Relaxed point defects in Zn2TeSe (P-4m2)

Each is one defect in a periodic cell, named by the atoms that it adds and removes. Nearby atoms may have rearranged, and its site needn't be the most stable one. Unless it was free, the lattice is the bulk crystal's, which may come from another functional.

One interstitial Cu atom (CuSe12Te12Zn24), relaxed in r2SCAN+rVV10 with the lattice free:
49
Lattice="8.3224 -0.0021 5.8654 16.6449 0 0 0 12.5611 -0.0043" pbc="T T T"
Te 12.481 12.525 0.119
Zn 4.159 2.161 1.409
Zn 8.396 2.112 1.525
Zn 16.566 2.112 1.525
Zn 8.323 10.459 1.548
Zn 16.639 10.459 1.548
Zn 12.481 2.128 1.606
Zn 4.159 6.33 1.562
Zn 8.32 6.297 1.57
Zn 12.481 6.271 1.559
Zn 16.642 6.297 1.57
Zn 12.481 10.351 1.639
Zn 4.159 10.5 1.565
Se 10.403 2.113 2.943
Se 14.559 2.113 2.943
Se 6.274 2.163 2.907
Se 18.688 2.163 2.907
Se 6.234 6.313 2.913
Se 10.4 6.297 2.917
Se 14.562 6.297 2.917
Se 18.728 6.313 2.913
Se 6.243 10.447 2.91
Se 18.719 10.447 2.91
Se 10.381 10.46 2.932
Se 14.581 10.46 2.932
Cu 20.804 1.101 3.651
Zn 10.397 0.003 4.256
Zn 14.565 0.003 4.256
Zn 6.246 4.249 4.269
Zn 10.379 4.218 4.266
Zn 14.583 4.218 4.266
Zn 18.716 4.249 4.269
Zn 6.243 8.376 4.27
Zn 10.394 8.371 4.285
Zn 14.568 8.371 4.285
Zn 18.719 8.376 4.27
Zn 6.272 12.491 4.285
Zn 18.69 12.491 4.285
Te 12.481 0.002 5.827
Te 12.481 4.263 5.818
Te 20.804 8.355 5.848
Te 8.326 0.002 5.861
Te 16.636 0.002 5.861
Te 16.647 4.212 5.861
Te 20.804 4.179 5.852
Te 24.96 4.212 5.861
Te 8.313 8.373 5.855
Te 12.481 8.408 5.853
Te 16.649 8.373 5.855

One interstitial Li atom (LiSe16Te16Zn32), relaxed in r2SCAN+rVV10 with the lattice free:
65
Lattice="-8.3427 -8.3427 0 -8.3427 8.3427 0 25.0281 0 -11.6856" pbc="T T T"
Te 12.528 -4.16 -11.679
Te 16.692 -4.163 -11.679
Te 8.35 0.005 -11.679
Te 12.525 0.005 -11.679
Te 16.689 0.001 -11.679
Te 20.871 0.001 -11.679
Li 10.437 2.092 -11.679
Te 12.525 4.18 -11.679
Te 16.689 4.183 -11.679
Zn 12.494 -6.251 -10.119
Zn 8.357 -2.091 -10.087
Zn 12.517 -2.091 -10.087
Zn 16.7 -2.068 -10.087
Zn 16.723 2.092 -10.119
Zn 12.517 6.275 -10.087
Zn 8.218 2.092 -10.039
Zn 12.656 2.092 -10.039
Se 10.437 -6.251 -8.752
Se 6.266 -2.079 -8.756
Se 10.437 -2.089 -8.753
Se 14.609 -2.079 -8.756
Se 10.437 2.092 -8.814
Se 10.437 6.273 -8.753
Se 6.198 2.092 -8.718
Se 14.677 2.092 -8.718
Zn 10.437 -4.172 -7.399
Zn 6.283 -4.148 -7.388
Zn 2.094 0.013 -7.399
Zn 6.249 -0.011 -7.388
Zn 10.437 0.002 -7.431
Zn 14.626 -0.011 -7.388
Zn 6.249 4.195 -7.388
Zn 10.437 4.182 -7.431
Te 4.177 -4.176 -5.857
Te 8.354 0.017 -5.857
Te 12.52 0.017 -5.857
Te 8.354 4.167 -5.857
Te 0.02 0.009 -5.816
Te 4.169 0.009 -5.816
Te 0.02 4.175 -5.816
Te 4.169 4.175 -5.816
Zn 0.016 -6.251 -4.274
Zn -4.145 -2.062 -4.285
Zn -0.008 -2.097 -4.285
Zn 4.197 -2.097 -4.285
Zn -4.169 2.092 -4.274
Zn -0.008 6.281 -4.285
Zn 0.004 2.092 -4.243
Zn 4.185 2.092 -4.243
Se 2.094 -2.147 -2.955
Se -6.248 -2.011 -2.955
Se -2.067 -6.251 -2.92
Se -2.077 -2.079 -2.917
Se -6.248 2.092 -2.921
Se -2.086 2.092 -2.92
Se 2.094 2.092 -2.859
Se -2.077 6.263 -2.917
Zn -2.065 -4.171 -1.586
Zn -6.248 -4.032 -1.634
Zn 2.094 -0.127 -1.634
Zn -10.408 0.012 -1.586
Zn -6.248 0.035 -1.554
Zn -2.088 0.012 -1.586
Zn -6.248 4.149 -1.554
Zn -2.088 4.172 -1.586

One interstitial Ag atom (AgSe16Te16Zn32), relaxed in r2SCAN+rVV10 with the lattice free:
65
Lattice="-8.3455 -8.3455 0 -8.3455 8.3455 0 25.0364 0 -11.7259" pbc="T T T"
Zn 12.482 -6.261 -10.171
Zn 8.304 -2.096 -10.179
Zn 12.509 -2.096 -10.179
Zn 16.649 -2.081 -10.179
Zn 8.294 2.084 -10.182
Zn 12.518 2.084 -10.182
Zn 16.676 2.084 -10.171
Zn 12.509 6.264 -10.179
Se 10.406 -6.261 -8.814
Se 6.234 -2.089 -8.814
Se 10.406 -2.145 -8.846
Se 14.579 -2.089 -8.814
Se 6.225 2.084 -8.82
Se 10.406 2.084 -8.847
Se 14.588 2.084 -8.82
Se 10.406 6.313 -8.846
Zn 6.262 -4.181 -7.485
Zn 10.406 -0.107 -7.533
Zn 6.205 0.004 -7.485
Zn 14.607 0.004 -7.485
Zn 6.205 4.165 -7.485
Zn 10.406 4.276 -7.533
Zn 10.406 -4.198 -7.449
Zn 2.061 0.021 -7.449
Te 8.321 -4.176 -5.879
Te 4.179 -4.143 -5.879
Te -0.025 -0.001 -5.879
Te 4.147 -0.001 -5.879
Te 8.289 -0.034 -5.879
Ag 10.406 2.084 -5.879
Te 4.147 4.17 -5.879
Te 8.289 4.202 -5.879
Te 4.179 8.312 -5.879
Zn -4.204 -2.117 -4.273
Zn -0.019 -2.06 -4.273
Zn 4.141 -2.06 -4.273
Zn -0.003 2.084 -4.31
Zn 4.125 2.084 -4.31
Zn -0.019 6.229 -4.273
Zn -0.131 -6.261 -4.225
Zn -4.093 2.084 -4.225
Se -2.168 -6.261 -2.912
Se -6.285 -2.097 -2.938
Se -2.112 -2.089 -2.944
Se 2.061 -2.08 -2.938
Se -6.285 2.084 -2.912
Se -2.056 2.084 -2.912
Se 2.061 2.084 -2.945
Se -2.112 6.257 -2.944
Zn -6.285 -4.185 -1.588
Zn -2.119 -4.159 -1.58
Zn -10.465 -0.018 -1.58
Zn -6.285 -0.028 -1.577
Zn -2.104 -0.018 -1.58
Zn 2.061 0.008 -1.588
Zn -6.285 4.196 -1.577
Zn -2.104 4.187 -1.58
Te -8.366 -4.17 -0.012
Te -4.203 -4.17 -0.012
Te -12.548 -0.007 -0.012
Te -8.376 0.002 -0.02
Te -4.193 0.002 -0.02
Te -0.021 -0.007 -0.012
Te -8.376 4.166 -0.02
Te -4.193 4.166 -0.02

One interstitial B atom (BSe16Te16Zn32, net moment 1 μB), relaxed in r2SCAN+rVV10 with the lattice free:
65
Lattice="-8.4137 -8.4137 0 -8.3209 8.3209 -0.0254 25.084 0.1572 -11.62" pbc="T T T"
Te 12.529 0.238 -11.552
Zn 7.919 2.1 -10.314
Zn 12.607 6.436 -10.156
Zn 12.426 -6.152 -10.111
Zn 8.329 -2.042 -10.113
Zn 12.558 -1.937 -10.113
Zn 16.722 -1.944 -10.078
Zn 16.792 2.213 -10.125
Zn 12.73 2.407 -9.949
Se 10.443 -2.185 -8.784
Se 6.262 -2.03 -8.752
Se 9.754 1.462 -8.752
B 11.078 2.786 -8.752
Se 10.52 6.518 -8.812
Se 10.405 -6.208 -8.739
Se 14.637 -1.976 -8.739
Se 6.107 2.151 -8.719
Se 14.81 2.228 -8.691
Zn 10.699 4.438 -7.554
Zn 10.461 -4.187 -7.367
Zn 6.25 0.037 -7.39
Zn 2.091 0.087 -7.378
Zn 14.669 0.109 -7.4
Zn 6.355 4.266 -7.39
Zn 6.314 -4.098 -7.348
Zn 10.392 -0.373 -7.189
Te 8.53 4.237 -5.951
Te 12.548 0.107 -5.852
Te 4.241 4.223 -5.852
Te 4.222 -4.082 -5.792
Te 0 0.016 -5.831
Te 4.174 0.048 -5.81
Te 0.07 4.212 -5.802
Te 8.288 -0.008 -5.733
Zn 0.004 -6.221 -4.32
Zn -4.203 -2.093 -4.313
Zn 0.039 -2.123 -4.337
Zn -4.187 2.122 -4.305
Zn 0.021 2.105 -4.272
Zn 4.223 2.149 -4.267
Zn 4.192 -2.021 -4.212
Zn -0.003 6.257 -4.177
Se -2.087 -2.115 -3.029
Se -6.257 2.087 -2.955
Se -2.084 2.104 -2.959
Se -2.093 -6.267 -2.949
Se -6.274 -2.12 -2.925
Se 2.089 -2.035 -2.909
Se 2.122 2.121 -2.929
Se -2.079 6.291 -2.855
Zn -2.121 -0.039 -1.706
Zn -6.256 -4.222 -1.578
Zn -2.079 -4.165 -1.645
Zn -6.274 -0.015 -1.611
Zn -6.23 4.188 -1.616
Zn -2.058 4.175 -1.57
Zn -10.501 0.003 -1.547
Zn 2.135 0.062 -1.537
Te -4.139 -4.135 -0.066
Te -0.065 -0.068 -0.125
Te -8.362 -0.035 -0.053
Te -4.166 0.034 -0.081
Te -8.331 4.138 -0.073
Te -12.569 -4.209 -0.031
Te -8.365 -4.222 -0.006

One interstitial C atom (CSe16Te16Zn32), relaxed in r2SCAN+rVV10 with the lattice free:
65
Lattice="-8.3578 -8.3577 0.0307 -8.4156 8.4152 -0.0004 0.1082 -25.1371 -11.5173" pbc="T T T"
Te -8.332 -29.291 -11.485
Te -12.517 -20.898 -11.474
Te -8.316 -16.579 -11.379
Zn -12.053 -23.007 -10.056
Zn -8.327 -27.149 -10.01
Zn -8.221 -22.993 -9.99
Zn -4.177 -23.022 -10.002
Zn -4.105 -18.86 -9.991
Zn -12.515 -18.76 -9.964
Zn -8.36 -18.785 -9.999
Zn -8.512 -14.455 -9.698
Se -6.234 -19.046 -8.698
Se -14.641 -18.607 -8.695
Se -6.202 -23.04 -8.622
Se -10.434 -18.809 -8.622
Se -2.037 -18.848 -8.637
Se -5.633 -15.25 -8.635
C -6.922 -13.962 -8.636
Se -10.195 -23.008 -8.545
Se -10.635 -14.602 -8.549
Zn -6.429 -12.372 -7.577
Zn -6.248 -21.021 -7.254
Zn -2.025 -16.78 -7.284
Zn -10.483 -16.728 -7.28
Zn -10.457 -20.883 -7.244
Zn -6.236 -17.19 -7.186
Zn -14.636 -16.649 -7.242
Zn -10.509 -12.5 -7.234
Te -4.306 -12.569 -5.895
Te -8.345 -16.727 -5.769
Te -8.366 -12.495 -5.759
Te 0.011 -12.566 -5.744
Te -12.59 -12.514 -5.677
Te -12.536 -8.389 -5.71
Te -4.191 -8.373 -5.726
Te -8.364 -8.347 -5.715
Zn -4.227 -10.526 -4.256
Zn -12.613 -6.202 -4.268
Zn -8.33 -14.6 -4.227
Zn -8.368 -10.441 -4.157
Zn -4.199 -6.271 -4.189
Zn -8.401 -6.24 -4.185
Zn -8.392 -2.047 -4.217
Zn -12.537 -10.44 -4.097
Se -2.08 -6.267 -2.907
Se -14.673 -6.22 -2.877
Se -10.512 -6.244 -2.894
Se -10.516 -2.082 -2.936
Se -10.439 -10.419 -2.79
Se -6.277 -10.423 -2.832
Se -6.3 -6.262 -2.849
Se -6.31 -2.082 -2.85
Zn -10.495 -4.152 -1.57
Zn -10.495 0.017 -1.63
Zn -6.307 0.037 -1.568
Zn -10.41 -8.293 -1.469
Zn -6.318 -8.322 -1.459
Zn -6.336 -4.189 -1.499
Zn -2.117 -4.186 -1.539
Zn -14.696 -4.119 -1.542
Te -12.589 -4.157 -0.011
Te -12.547 0.016 -0.017
Te -4.205 0.028 -0.031
Te -8.422 0.07 -0.05
Te -8.428 4.242 -0.012

One interstitial F atom (FSe16Te16Zn32), relaxed in r2SCAN+rVV10 with the lattice free:
65
Lattice="-8.2803 -8.2801 0 -8.2804 8.2803 -0.0005 24.8408 0.0002 -11.7774" pbc="T T T"
Te 12.436 -4.14 -11.773
Te 12.421 -0.001 -11.752
Te 20.731 0 -11.751
Te 12.435 4.139 -11.773
Te 16.576 -4.229 -11.705
Te 16.576 0.001 -11.745
Te 16.576 4.232 -11.704
Zn 12.404 -6.194 -10.177
Zn 12.469 -2.087 -10.177
Zn 16.577 -2.105 -10.193
Zn 12.468 2.086 -10.177
Zn 16.576 2.107 -10.193
Zn 12.402 6.193 -10.177
Zn 8.296 -1.861 -10.046
Zn 8.295 1.867 -10.05
Se 10.349 -6.228 -8.809
Se 6.152 -2.144 -8.81
Se 10.439 -2.142 -8.809
Se 14.524 -2.053 -8.81
F 8.293 -0.004 -8.81
Se 6.154 2.142 -8.81
Se 10.436 2.14 -8.81
Se 14.523 2.052 -8.809
Se 10.348 6.227 -8.809
Zn 6.435 -0.001 -7.574
Zn 10.162 0 -7.57
Zn 6.209 -4.173 -7.442
Zn 10.382 -4.173 -7.442
Zn 2.123 0 -7.426
Zn 14.471 -0.001 -7.426
Zn 6.21 4.173 -7.442
Zn 10.382 4.171 -7.443
Te 0.016 -4.155 -5.868
Te 0.016 0 -5.874
Te 4.248 0 -5.916
Te 12.347 0 -5.914
Te 0.015 4.154 -5.868
Te 4.155 -4.14 -5.846
Te 4.156 4.14 -5.847
Te 8.297 0 -5.713
Zn 0.016 -2.074 -4.298
Zn -4.153 -2.045 -4.304
Zn 4.185 -2.044 -4.304
Zn -4.153 2.045 -4.304
Zn 4.186 2.044 -4.304
Zn 0.015 2.074 -4.298
Zn 0.016 -6.182 -4.213
Zn 0.016 6.182 -4.214
Se -2.07 -2.078 -2.959
Se 2.103 -2.078 -2.958
Se -2.071 2.078 -2.958
Se 2.103 2.077 -2.96
Se -2.062 -6.194 -2.883
Se -6.186 -2.087 -2.883
Se -6.187 2.087 -2.883
Se -2.062 6.194 -2.884
Zn -2.082 -0.001 -1.628
Zn 2.113 0 -1.628
Zn -6.22 -4.17 -1.539
Zn -2.028 -4.111 -1.537
Zn -10.339 0 -1.544
Zn -6.191 0 -1.544
Zn -2.029 4.112 -1.538
Zn -6.221 4.169 -1.538
Te 0.016 0.001 -0.128

One interstitial Co atom (CoSe16Te16Zn32, net moment 2 μB), relaxed in r2SCAN+rVV10 with the lattice free:
65
Lattice="-8.3243 -8.3244 0 -8.3243 8.3244 0 24.9729 0 -11.7031" pbc="T T T"
Te 16.649 -4.164 -11.697
Te 8.325 -0.002 -11.697
Te 12.478 -0.002 -11.697
Te 12.478 4.16 -11.697
Zn 12.468 -6.245 -10.146
Zn 8.307 -2.095 -10.144
Zn 12.495 -2.095 -10.144
Zn 16.632 -2.072 -10.144
Zn 8.3 2.079 -10.128
Zn 12.503 2.079 -10.128
Zn 16.659 2.079 -10.146
Zn 12.495 6.252 -10.144
Se 10.401 -6.245 -8.784
Se 6.239 -2.083 -8.777
Se 10.401 -2.122 -8.808
Se 14.564 -2.083 -8.777
Se 6.225 2.079 -8.792
Se 10.401 2.079 -8.759
Se 14.577 2.079 -8.792
Se 10.401 6.28 -8.808
Zn 6.246 -4.177 -7.452
Zn 10.401 -0.079 -7.493
Zn 6.233 0.011 -7.452
Zn 14.57 0.011 -7.452
Zn 6.233 4.147 -7.452
Zn 10.401 4.237 -7.493
Zn 10.401 -4.18 -7.424
Zn 2.077 0.013 -7.424
Te 4.144 -4.178 -5.859
Te 8.312 -4.156 -5.858
Te -0.012 -0.01 -5.858
Te 4.166 -0.01 -5.858
Te 8.334 0.012 -5.859
Te 12.468 0.012 -5.859
Co 10.401 2.079 -5.865
Te 8.334 4.146 -5.859
Te 4.166 4.168 -5.858
Zn -4.179 -2.089 -4.265
Zn 0.009 -2.077 -4.265
Zn 4.145 -2.077 -4.265
Zn 0.011 2.079 -4.293
Zn 4.143 2.079 -4.293
Zn 0.009 6.235 -4.265
Zn -0.079 -6.245 -4.225
Zn -4.092 2.079 -4.225
Se -6.247 2.079 -2.958
Se -2.123 -6.245 -2.911
Se -6.247 -2.097 -2.925
Se -2.085 -2.083 -2.94
Se 2.077 -2.07 -2.925
Se -2.047 2.079 -2.911
Se 2.077 2.079 -2.934
Se -2.085 6.241 -2.94
Zn -6.247 -4.179 -1.571
Zn -2.097 -4.152 -1.573
Zn -10.421 -0.015 -1.573
Zn -6.247 -0.022 -1.589
Zn -2.074 -0.015 -1.573
Zn 2.077 0.012 -1.571
Zn -6.247 4.18 -1.589
Zn -2.074 4.172 -1.573
Te -8.329 0.003 -0.02
Te -4.165 0.003 -0.02
Te -8.329 4.155 -0.02
Te -4.165 4.155 -0.02

One interstitial O atom (OSe16Te16Zn32), relaxed in r2SCAN+rVV10 with the lattice free:
65
Lattice="-8.2541 -8.31 -0.0158 -8.254 8.31 -0.0158 24.7399 -0.0001 -11.7737" pbc="T T T"
Te 12.369 -4.13 -11.781
Te 12.353 0.017 -11.795
Te 20.638 0.017 -11.773
Te 12.369 4.164 -11.781
Zn 8.253 -2.096 -10.285
Zn 8.253 2.13 -10.285
Zn 12.332 -6.209 -10.226
Zn 12.398 -2.06 -10.22
Zn 16.485 -2.066 -10.224
Zn 12.398 2.094 -10.22
Zn 16.485 2.1 -10.224
Zn 12.332 6.243 -10.226
Se 10.28 -6.221 -8.854
Se 6.179 -2.132 -8.935
Se 10.308 -2.113 -8.912
Se 10.308 2.147 -8.912
Se 6.179 2.166 -8.935
Se 10.28 6.255 -8.854
Se 14.434 -2.049 -8.826
Se 14.434 2.083 -8.826
Zn 6.324 0.017 -7.783
Zn 10.112 0.017 -7.689
Zn 6.184 -4.143 -7.494
Zn 10.329 -4.147 -7.504
Zn 2.024 0.017 -7.486
Zn 6.184 4.177 -7.494
Zn 10.329 4.181 -7.504
Zn 14.302 0.017 -7.44
O 8.244 0.017 -7.173
Te 4.197 0.017 -6.061
Te 4.127 -4.131 -5.912
Te 8.266 -4.123 -5.907
Te -0.079 0.017 -5.932
Te 12.129 0.017 -5.941
Te 4.127 4.165 -5.912
Te 8.266 4.157 -5.907
Te 7.8 0.017 -5.234
Zn 0.015 -2.055 -4.353
Zn -4.132 -2.048 -4.376
Zn 4.182 -2.004 -4.388
Zn 4.182 2.038 -4.388
Zn -4.132 2.082 -4.376
Zn 0.015 2.09 -4.353
Zn 0.107 -6.048 -4.162
Zn 0.107 6.082 -4.162
Se -2.065 -2.042 -2.998
Se 2.097 -2.031 -3.005
Se -2.065 2.076 -2.998
Se 2.097 2.066 -3.005
Se -2.08 -6.18 -2.91
Se -6.097 -2.11 -2.881
Se -6.097 2.144 -2.881
Se -2.08 6.214 -2.91
Zn -6.144 -4.219 -1.598
Zn -2.087 -4.087 -1.598
Zn -10.326 0.017 -1.595
Zn -6.167 0.017 -1.579
Zn -2.052 0.017 -1.616
Zn 2.073 0.017 -1.614
Zn -2.087 4.121 -1.598
Zn -6.144 4.253 -1.598
Te -8.247 -4.123 -0.069
Te -8.247 4.158 -0.069
Te -8.25 0.017 -0.022
Te 0.011 0.017 -0.02
